Relaxed structures from a DFT study of a free-standing 1.81 nm thick (111) film of RuAl (Pm-3m); 21 atomic layers, both faces Al-terminated

They can include metastable forms, forms that only their symmetry keeps from distorting, and reference structures, such as a clean host or a free molecule. Many lattices were held, and may come from another functional.

A film (11 Al and 10 Ru atoms), relaxed in PBEsol:
21
Lattice="4.2186 0 0 2.1093 3.6534 0 0 0 32.2" pbc="T T F"
Al 2.109 1.218 7.657
Ru 4.219 2.436 8.363
Al 0 0 9.235
Ru 2.109 1.218 10.123
Al 4.219 2.436 10.943
Ru 0 0 11.799
Al 2.109 1.218 12.674
Ru 4.219 2.436 13.53
Al 0 0 14.374
Ru 2.109 1.218 15.247
Al 4.219 2.436 16.1
Ru 0 0 16.953
Al 2.109 1.218 17.826
Ru 4.219 2.436 18.67
Al 0 0 19.526
Ru 2.109 1.218 20.401
Al 4.219 2.436 21.257
Ru 0 0 22.077
Al 2.109 1.218 22.965
Ru 4.219 2.436 23.837
Al 0 0 24.543

A film (11 Al and 10 Ru atoms), relaxed in r2SCAN:
21
Lattice="4.2186 0 0 2.1093 3.6534 0 0 0 32.2" pbc="T T F"
Al 2.109 1.218 7.649
Ru 4.219 2.436 8.3
Al 0 0 9.228
Ru 2.109 1.218 10.094
Al 4.219 2.436 10.918
Ru 0 0 11.784
Al 2.109 1.218 12.661
Ru 4.219 2.436 13.523
Al 0 0 14.367
Ru 2.109 1.218 15.247
Al 4.219 2.436 16.1
Ru 0 0 16.953
Al 2.109 1.218 17.833
Ru 4.219 2.436 18.677
Al 0 0 19.539
Ru 2.109 1.218 20.416
Al 4.219 2.436 21.282
Ru 0 0 22.106
Al 2.109 1.218 22.972
Ru 4.219 2.436 23.9
Al 0 0 24.551
